Relaxed structures from a DFT study of CHCHCHCHC adsorbed on Ru(10-11)

They can include metastable forms and reference structures, such as a clean host or a free molecule. Learned potentials proposed many of the starting structures, and made any amorphous part.

A slab (C5H4Ru56), relaxed in rev-vdW-DF2 with the first 28 atoms held:
65
Lattice="9.7555 0 0 -4.8777 9.4871 0 0 0 22.5" pbc="T T F"
Ru 3.493 0 6
Ru 8.371 1.355 6
Ru 3.493 2.711 6
Ru -1.385 4.066 6
Ru 3.493 5.421 6
Ru -1.385 6.777 6
Ru 3.493 8.132 6
Ru 0.866 0 6.343
Ru 5.743 1.355 6.343
Ru 0.866 2.711 6.343
Ru 5.744 4.066 6.343
Ru 0.866 5.421 6.343
Ru 5.744 6.777 6.343
Ru 0.866 8.132 6.343
Ru 7.241 0 8.058
Ru 2.363 1.355 8.058
Ru 7.241 2.711 8.058
Ru 2.363 4.066 8.058
Ru -2.515 5.421 8.058
Ru 2.363 6.777 8.058
Ru -2.515 8.132 8.058
Ru 4.614 0 8.401
Ru -0.264 1.355 8.401
Ru 4.614 2.711 8.401
Ru -0.264 4.066 8.401
Ru 4.614 5.421 8.401
Ru -0.264 6.777 8.401
Ru 4.614 8.132 8.401
Ru 1.222 0.01 10.132
Ru 1.221 2.71 10.127
Ru 6.104 4.086 10.141
Ru 6.091 6.782 10.145
Ru 6.114 1.359 10.159
Ru 1.205 5.422 10.155
Ru 1.218 8.141 10.158
Ru 3.501 1.348 10.471
Ru 8.349 2.73 10.468
Ru 3.475 4.055 10.481
Ru -1.411 5.434 10.494
Ru 3.461 6.783 10.49
Ru -1.402 8.137 10.496
Ru 3.466 9.464 10.462
Ru 0.11 1.355 12.118
Ru 0.133 4.051 12.144
Ru 4.979 5.465 12.136
Ru 0.138 6.754 12.144
Ru 5.009 8.149 12.133
Ru 5.026 2.736 12.237
Ru 0.147 9.451 12.276
Ru 2.332 5.404 12.418
Ru -2.55 6.786 12.414
Ru 2.382 8.084 12.438
Ru -2.56 9.466 12.427
Ru 7.321 1.349 12.501
Ru 2.34 2.75 12.469
Ru 7.24 4.135 12.466
C 3.714 1.495 13.3
C 6.283 2.67 13.85
C 4.134 0.53 14.258
H 6.723 3.585 14.377
C 5.536 0.334 14.511
C 6.51 1.423 14.524
H -1.463 9.38 14.797
H 0.926 8.945 15.11
H 7.286 1.36 15.296

A slab (C5H4Ru56), relaxed in rev-vdW-DF2 with the first 28 atoms held:
65
Lattice="9.7555 0 0 -4.8777 9.4871 0 0 0 22.5" pbc="T T F"
Ru 3.493 0 6
Ru 8.371 1.355 6
Ru 3.493 2.711 6
Ru -1.385 4.066 6
Ru 3.493 5.421 6
Ru -1.385 6.777 6
Ru 3.493 8.132 6
Ru 0.866 0 6.343
Ru 5.743 1.355 6.343
Ru 0.866 2.711 6.343
Ru 5.744 4.066 6.343
Ru 0.866 5.421 6.343
Ru 5.744 6.777 6.343
Ru 0.866 8.132 6.343
Ru 7.241 0 8.058
Ru 2.363 1.355 8.058
Ru 7.241 2.711 8.058
Ru 2.363 4.066 8.058
Ru -2.515 5.421 8.058
Ru 2.363 6.777 8.058
Ru -2.515 8.132 8.058
Ru 4.614 0 8.401
Ru -0.264 1.355 8.401
Ru 4.614 2.711 8.401
Ru -0.264 4.066 8.401
Ru 4.614 5.421 8.401
Ru -0.264 6.777 8.401
Ru 4.614 8.132 8.401
Ru 1.231 0.003 10.123
Ru 6.094 4.077 10.143
Ru 1.234 8.14 10.13
Ru 6.089 1.359 10.159
Ru 1.212 2.714 10.15
Ru 1.229 5.417 10.157
Ru 6.111 6.789 10.163
Ru 3.467 6.778 10.449
Ru 8.371 0.018 10.461
Ru 3.48 1.354 10.502
Ru 8.341 2.715 10.483
Ru 3.476 4.055 10.487
Ru -1.377 5.442 10.487
Ru -1.38 8.135 10.501
Ru 0.12 1.352 12.136
Ru 4.998 2.722 12.146
Ru 0.098 4.036 12.139
Ru 4.973 0.041 12.201
Ru 5.013 5.443 12.154
Ru 0.138 6.751 12.213
Ru 4.979 8.098 12.227
Ru 7.233 1.418 12.416
Ru 2.32 2.678 12.426
Ru 7.202 4.083 12.42
Ru -2.52 6.775 12.432
Ru 2.387 8.236 12.446
Ru -2.588 9.469 12.42
Ru 2.397 5.332 12.529
C 3.647 6.923 13.378
C 0.884 8.053 13.799
H 0.251 8.888 14.233
C 3.214 6.072 14.443
C 0.709 6.772 14.408
C 1.812 5.835 14.65
H 3.925 5.464 15.013
H -0.184 6.586 15.019
H 1.563 4.999 15.309

A slab (C5H4Ru56), relaxed in rev-vdW-DF2 with the first 28 atoms held:
65
Lattice="9.7555 0 0 -4.8777 9.4871 0 0 0 22.5" pbc="T T F"
Ru 3.493 0 6
Ru 8.371 1.355 6
Ru 3.493 2.711 6
Ru -1.385 4.066 6
Ru 3.493 5.421 6
Ru -1.385 6.777 6
Ru 3.493 8.132 6
Ru 0.866 0 6.343
Ru 5.743 1.355 6.343
Ru 0.866 2.711 6.343
Ru 5.744 4.066 6.343
Ru 0.866 5.421 6.343
Ru 5.744 6.777 6.343
Ru 0.866 8.132 6.343
Ru 7.241 0 8.058
Ru 2.363 1.355 8.058
Ru 7.241 2.711 8.058
Ru 2.363 4.066 8.058
Ru -2.515 5.421 8.058
Ru 2.363 6.777 8.058
Ru -2.515 8.132 8.058
Ru 4.614 0 8.401
Ru -0.264 1.355 8.401
Ru 4.614 2.711 8.401
Ru -0.264 4.066 8.401
Ru 4.614 5.421 8.401
Ru -0.264 6.777 8.401
Ru 4.614 8.132 8.401
Ru 1.204 0.015 10.144
Ru 1.212 2.714 10.138
Ru 6.127 4.084 10.137
Ru 6.092 6.786 10.149
Ru 1.235 8.129 10.133
Ru 6.11 1.361 10.16
Ru 1.215 5.423 10.151
Ru 3.473 1.363 10.449
Ru 8.341 2.718 10.48
Ru 3.486 4.059 10.491
Ru -1.4 5.454 10.469
Ru 3.467 6.778 10.496
Ru -1.406 8.149 10.485
Ru 3.465 9.482 10.481
Ru 0.136 4.06 12.136
Ru 4.991 5.465 12.143
Ru 0.122 6.76 12.138
Ru 5.007 8.154 12.147
Ru 0.096 1.373 12.152
Ru 4.991 2.77 12.195
Ru 0.094 9.468 12.165
Ru 2.327 0.005 12.45
Ru 2.333 5.409 12.423
Ru -2.542 6.807 12.42
Ru 2.358 8.094 12.427
Ru 2.348 2.702 12.484
Ru 7.231 4.08 12.475
Ru 7.257 1.304 12.557
C 3.866 1.372 13.32
C 5.915 3.432 13.934
C 4.7 0.63 14.234
C 6.092 0.988 14.547
C 6.641 2.305 14.513
H 5.481 4.182 14.616
H -0.606 9.328 14.865
H 6.619 0.258 15.17
H 7.485 2.498 15.187

A slab (C5H4Ru56), relaxed in rev-vdW-DF2 with the first 28 atoms held:
65
Lattice="9.7555 0 0 -4.8777 9.4871 0 0 0 22.5" pbc="T T F"
Ru 3.493 0 6
Ru 8.371 1.355 6
Ru 3.493 2.711 6
Ru -1.385 4.066 6
Ru 3.493 5.421 6
Ru -1.385 6.777 6
Ru 3.493 8.132 6
Ru 0.866 0 6.343
Ru 5.743 1.355 6.343
Ru 0.866 2.711 6.343
Ru 5.744 4.066 6.343
Ru 0.866 5.421 6.343
Ru 5.744 6.777 6.343
Ru 0.866 8.132 6.343
Ru 7.241 0 8.058
Ru 2.363 1.355 8.058
Ru 7.241 2.711 8.058
Ru 2.363 4.066 8.058
Ru -2.515 5.421 8.058
Ru 2.363 6.777 8.058
Ru -2.515 8.132 8.058
Ru 4.614 0 8.401
Ru -0.264 1.355 8.401
Ru 4.614 2.711 8.401
Ru -0.264 4.066 8.401
Ru 4.614 5.421 8.401
Ru -0.264 6.777 8.401
Ru 4.614 8.132 8.401
Ru 6.118 1.358 10.114
Ru 1.215 2.722 10.141
Ru 1.233 5.422 10.134
Ru 1.226 8.133 10.15
Ru 1.222 0.009 10.155
Ru 6.114 4.066 10.177
Ru 6.109 6.783 10.164
Ru 8.353 0.004 10.489
Ru 3.472 1.37 10.48
Ru 8.354 2.709 10.471
Ru 3.479 4.079 10.461
Ru -1.412 5.436 10.474
Ru 3.492 6.772 10.495
Ru -1.399 8.148 10.473
Ru 0.123 1.377 12.148
Ru 0.134 4.054 12.117
Ru 0.159 6.795 12.121
Ru 5.027 8.164 12.134
Ru 0.127 9.483 12.129
Ru 4.999 2.693 12.202
Ru 5.01 5.481 12.229
Ru 2.343 0.016 12.426
Ru 7.191 1.362 12.418
Ru 2.317 5.453 12.447
Ru 2.344 8.152 12.422
Ru 2.354 2.673 12.496
Ru 7.281 4.046 12.528
Ru -2.461 6.87 12.514
C 3.776 3.845 13.343
C -2.001 5.515 14.002
C 4.009 4.932 14.226
C 5.314 5.516 14.389
C 6.606 4.792 14.473
H -1.035 5.432 14.515
H 3.156 5.438 14.725
H 5.319 6.507 14.862
H 6.704 4.005 15.236
